Relaxed structures: Cu(111) on C-ended MoC(0001) (tungsten carbide structure)

The metal film is strained to fit the substrate, and the learned potential PET-MAD placed it. DFT then relaxed the substrate's upper half and the film's two nearest planes, with the rest of the film rigid.

The substrate's slab alone (21 C and 21 Mo atoms), relaxed in r2SCAN+rVV10:
42
Lattice="-7.2649 2.5166 0 1.453 -7.5499 0 0 0 25.555" pbc="T T F"
Mo -2.906 -5.033 5.5
Mo 0 -5.033 5.5
Mo -4.359 -2.516 5.5
Mo -1.453 -2.516 5.5
Mo -5.812 0 5.5
Mo -2.906 0 5.5
Mo 0 0 5.5
C -1.453 -5.872 6.826
C -5.812 -3.356 6.826
C -2.906 -3.356 6.826
C 0 -3.356 6.826
C -4.359 -0.839 6.826
C -1.453 -0.839 6.826
C -5.812 1.678 6.826
Mo -2.906 -5.033 8.279
Mo 0 -5.033 8.279
Mo -4.359 -2.517 8.279
Mo -1.453 -2.517 8.279
Mo -5.812 0 8.279
Mo -2.906 0 8.279
Mo 0 0 8.279
C -1.452 -5.873 9.635
C -5.811 -3.356 9.635
C -2.905 -3.356 9.635
C 0.001 -3.356 9.635
C -4.358 -0.839 9.635
C -1.452 -0.839 9.635
C -5.811 1.677 9.635
Mo 1.453 -7.549 11.148
Mo -2.905 -5.032 11.148
Mo 0.001 -5.032 11.148
Mo -4.358 -2.516 11.148
Mo -1.452 -2.516 11.148
Mo -5.811 0.001 11.148
Mo -2.905 0.001 11.148
C -1.454 -5.869 12.229
C -5.813 -3.353 12.229
C -2.907 -3.353 12.229
C -0.001 -3.353 12.229
C -4.36 -0.836 12.229
C -1.454 -0.836 12.229
C -5.813 1.68 12.229

The strained film alone (36 Cu atoms), relaxed in r2SCAN+rVV10:
36
Lattice="-7.2649 2.5166 0 1.453 -7.5499 0 0 0 25.555" pbc="T T F"
Cu -0.508 -6.181 14.606
Cu -2.929 -5.342 14.606
Cu -5.351 -4.503 14.606
Cu -0.992 -3.664 14.606
Cu -3.414 -2.825 14.606
Cu -5.835 -1.986 14.606
Cu -1.476 -1.147 14.606
Cu -3.898 -0.309 14.606
Cu -6.32 0.53 14.606
Cu -0.024 -4.782 16.62
Cu -2.446 -3.943 16.62
Cu -4.867 -3.105 16.62
Cu -0.508 -2.266 16.62
Cu -2.93 -1.427 16.62
Cu -5.352 -0.588 16.62
Cu -0.993 0.251 16.62
Cu -3.414 1.09 16.62
Cu -5.836 1.929 16.62
Cu 0.944 -5.9 18.647
Cu -1.478 -5.061 18.647
Cu -3.9 -4.223 18.647
Cu 0.459 -3.384 18.647
Cu -1.962 -2.545 18.647
Cu -4.384 -1.706 18.647
Cu -0.025 -0.867 18.647
Cu -2.447 -0.028 18.647
Cu -4.868 0.811 18.647
Cu -0.509 -6.18 20.703
Cu -2.931 -5.341 20.703
Cu -5.353 -4.502 20.703
Cu -0.994 -3.663 20.703
Cu -3.415 -2.825 20.703
Cu -5.837 -1.986 20.703
Cu -1.478 -1.147 20.703
Cu -3.9 -0.308 20.703
Cu -6.321 0.531 20.703
